Relaxed structures from a DFT study of the aqueous cleavage of the Si-N bond of SiF3-NHSiH3 (a cluster model of silicon nitride) by HF2⁻; 3 further explicit waters

They can include metastable forms and fragments. Learned potentials proposed many of the starting structures.

The reactants' complex (5 F, 11 H, 1 N, 3 O and 2 Si atoms, charge -1, singlet), relaxed in B3LYP-D4 in a continuum of water:
22
pbc="F F F"
F -0.202 1.817 2.103
Si -1.026 0.477 1.859
F -2.274 0.907 0.96
F -1.698 0.082 3.251
N -0.068 -0.728 1.238
Si -0.36 -2.442 1.09
F 2.076 2.33 -0.371
F 2.377 0.119 0.149
O -0.411 2.484 -1.379
O -1.056 -0.047 -2.215
O 1.49 -1.233 -2.058
H 0.829 -0.402 0.825
H 0.881 -3.175 1.43
H -0.779 -2.818 -0.281
H -1.447 -2.788 2.035
H 2.234 1.28 -0.116
H -0.989 2.899 -0.722
H 0.484 2.47 -0.968
H -1.642 -0.455 -1.56
H -0.876 0.86 -1.865
H 1.873 -0.777 -1.279
H 0.584 -0.857 -2.126

The products' complex (5 F, 11 H, 1 N, 3 O and 2 Si atoms, charge -1, singlet), relaxed in B3LYP-D4 in a continuum of water:
22
pbc="F F F"
F -0.886 0.869 2.441
Si -1.076 1.772 1.025
F -2.738 1.911 1.315
F -0.759 3.229 1.813
N -0.143 -2.027 1.102
Si 1.489 -2.169 0.478
F -1.261 2.53 -0.476
F 0.606 1.569 0.695
O -0.751 -0.027 -2.417
O 1.612 1.173 -1.775
O -1.396 0.153 0.154
H -1.253 0.557 -3.007
H 2.163 -3.436 0.868
H 1.412 -2.111 -1
H 2.27 -1.028 1.004
H -0.769 -2.792 0.837
H -0.202 -1.925 2.119
H 0.14 0.397 -2.327
H 2.354 0.554 -1.708
H -1.22 0.137 -0.833
H 1.321 1.328 -0.849
H -0.914 -0.663 0.541

An intermediate (5 F, 11 H, 1 N, 3 O and 2 Si atoms, charge -1, singlet), relaxed in B3LYP-D4 in a continuum of water:
22
pbc="F F F"
F -1.694 0.376 -1.863
Si -0.099 -0.161 -1.695
F 0.367 0.788 -2.95
F 1.525 -0.574 -1.404
N -0.522 -1.806 -1.925
Si 0.519 -3.187 -1.878
F -1.173 2.603 3.263
F 0.969 1.889 3.597
O -0.076 0.637 -0.161
O 1.861 0.672 1.459
O -2.011 1.869 0.895
H -1.505 -1.995 -2.114
H -0.327 -4.376 -2.162
H 1.162 -3.387 -0.553
H 1.599 -3.136 -2.897
H -0.896 1.129 0.249
H -1.732 2.146 1.81
H -2.778 1.287 1.02
H 2.607 1.186 1.113
H 0.744 0.643 0.477
H 1.561 1.148 2.279
H -0.102 2.249 3.439

An intermediate (5 F, 11 H, 1 N, 3 O and 2 Si atoms, charge -1, singlet), relaxed in B3LYP-D4 in a continuum of water:
22
pbc="F F F"
F -0.786 3.125 -1.11
Si -0.626 1.564 -0.64
F -0.868 1.321 0.962
F -2.283 1.309 -0.927
N -0.222 0.279 -1.725
Si -1.281 -0.393 -2.936
F -0.653 -0.837 4.141
F 1.036 1.864 -0.312
O 1.049 -1.277 2.477
O -0.104 -2.033 0.125
O 2.374 1.027 1.909
H 0.773 0.189 -1.931
H -0.436 -1.246 -3.81
H -2.337 -1.239 -2.332
H -1.933 0.639 -3.781
H -0.151 -1.255 -0.476
H 1.556 -0.448 2.274
H 0.628 -1.547 1.62
H 0.057 -1.012 3.432
H -1.029 -2.274 0.286
H 3.299 0.883 1.657
H 1.936 1.36 1.096

An intermediate (5 F, 11 H, 1 N, 3 O and 2 Si atoms, charge -1, singlet), relaxed in B3LYP-D4 in a continuum of water:
22
pbc="F F F"
F 0.066 3.043 0.292
Si -0.087 1.438 0.756
F -1.111 1.827 2.035
F -1.383 1.197 -0.302
N -0.271 -0.444 1.264
Si 1.069 -1.237 2.167
F 0.601 -0.415 -2.515
F 1.286 1.536 1.741
O -1.581 1.065 -3.105
O 1.034 0.915 -0.596
O -0.681 -2.199 -1.046
H 1.981 0.915 -0.396
H 2.312 -1.09 1.387
H 0.715 -2.671 2.28
H 1.162 -0.639 3.512
H -1.132 -0.508 1.819
H -1.714 1.289 -2.167
H -0.781 0.494 -3.059
H 0.829 0.301 -1.479
H -0.231 -1.593 -1.685
H -0.473 -1.016 0.417
H -1.61 -2.207 -1.319

An intermediate (5 F, 11 H, 1 N, 3 O and 2 Si atoms, charge -1, singlet), relaxed in B3LYP-D4 in a continuum of water:
22
pbc="F F F"
F 0.329 0.103 2.722
Si 0.58 -0.865 1.345
F 0.7 -2.263 2.277
F 0.762 -1.749 -0.102
N 0.499 0.776 0.245
Si -0.074 2.288 1.032
F 2.252 -0.608 1.432
F -2.481 -1.338 -0.794
O -1.178 -1.038 1.159
O 1.248 -1.151 -2.72
O -1.057 0.427 -2.355
H -1.642 -0.219 -1.908
H 0.928 2.726 2.021
H -1.4 2.041 1.626
H -0.193 3.307 -0.038
H -0.083 0.606 -0.594
H -1.893 -1.209 0.082
H -1.701 -0.665 1.883
H 1.188 -1.388 -1.771
H 2.047 -0.607 -2.79
H -0.272 -0.1 -2.622
H 1.443 0.928 -0.13

An intermediate (5 F, 11 H, 1 N, 3 O and 2 Si atoms, charge -1, singlet), relaxed in B3LYP-D4 in a continuum of water:
22
pbc="F F F"
F -0.968 -3.004 1.472
Si -0.261 -2.091 0.329
F 1.155 -2.023 1.259
F 0.572 -2.806 -0.871
N -0.353 -0.28 0.441
Si -0.013 0.529 2.027
F 1.348 0.75 -1.179
F -1.653 -2.115 -0.598
O -2.529 1.137 -0.789
O 3.365 -0.597 -0.1
O -0.491 2.242 -2.263
H 0.382 0.128 -0.26
H -0.582 -0.306 3.102
H 1.444 0.694 2.164
H -0.694 1.838 1.955
H -1.255 0.077 0.053
H -1.862 1.582 -1.371
H -3.076 0.611 -1.392
H 2.853 -1.199 0.465
H 2.666 -0.055 -0.542
H -0.313 3.165 -2.028
H 0.264 1.721 -1.873
